Relaxed crystal structures

NaSn2F5 (P42/nbc), relaxed in r2SCAN:
{"group": "P4_2/nbc", "origin": 2, "cell": {"a": 9.027, "c": 13.526}, "sites": [["Na", "4a", 0.25, 0.25, 0], ["Na", "4c", 0.25, 0.25, 0.25], ["Sn", "16k", 0.0698, 0.5856, 0.1181], ["F", "8j", 0.559, 0.559, 0.25], ["F", "16k", 0.0376, 0.1178, 0.9506], ["F", "16k", 0.099, 0.1567, 0.3636]]}

Sc2BrF5 (P4/mmm), relaxed in r2SCAN:
{"group": "P4/mmm", "cell": {"a": 4.024, "c": 9.327}, "sites": [["Sc", "2g", 0, 0, 0.2153], ["Br", "1b", 0, 0, 0.5], ["F", "1a", 0, 0, 0], ["F", "4i", 0, 0.5, 0.2113]]}

Sc2IF5 (P4/mmm), relaxed in r2SCAN:
{"group": "P4/mmm", "cell": {"a": 4.034, "c": 9.773}, "sites": [["Sc", "2g", 0, 0, 0.2054], ["I", "1b", 0, 0, 0.5], ["F", "1a", 0, 0, 0], ["F", "4i", 0, 0.5, 0.2019]]}

Sc2IF5 (P4/mbm), relaxed in r2SCAN:
{"group": "P4/mbm", "cell": {"a": 13.016, "c": 4.036}, "sites": [["Sc", "8i", 0.1708, 0.1366, 0], ["I", "4g", 0.1082, 0.6082, 0], ["F", "4g", 0.2862, 0.7862, 0], ["F", "8i", 0.0175, 0.1555, 0], ["F", "8j", 0.1651, 0.1383, 0.5]]}

Sc2IF5 (Pbam), relaxed in r2SCAN:
{"group": "Pbam", "cell": {"a": 13.617, "b": 12.163, "c": 4.036}, "sites": [["Sc", "4g", 0.1643, 0.1412, 0], ["Sc", "4g", 0.8741, 0.1854, 0], ["I", "4g", 0.3696, 0.0763, 0], ["F", "4g", 0.2266, 0.2919, 0], ["F", "4g", 0.022, 0.1859, 0], ["F", "4g", 0.1291, 0.9802, 0], ["F", "4h", 0.1591, 0.1433, 0.5], ["F", "4h", 0.8735, 0.1793, 0.5]]}

Sc2IF5 (Cmmm), relaxed in r2SCAN:
{"group": "Cmmm", "cell": {"a": 7.902, "b": 21.769, "c": 4.037}, "sites": [["Sc", "4e", 0.25, 0.25, 0], ["Sc", "4i", 0, 0.0953, 0], ["I", "4g", 0.2538, 0, 0], ["F", "4i", 0, 0.271, 0], ["F", "8p", 0.1794, 0.1609, 0], ["F", "4f", 0.25, 0.25, 0.5], ["F", "4j", 0, 0.0993, 0.5]]}
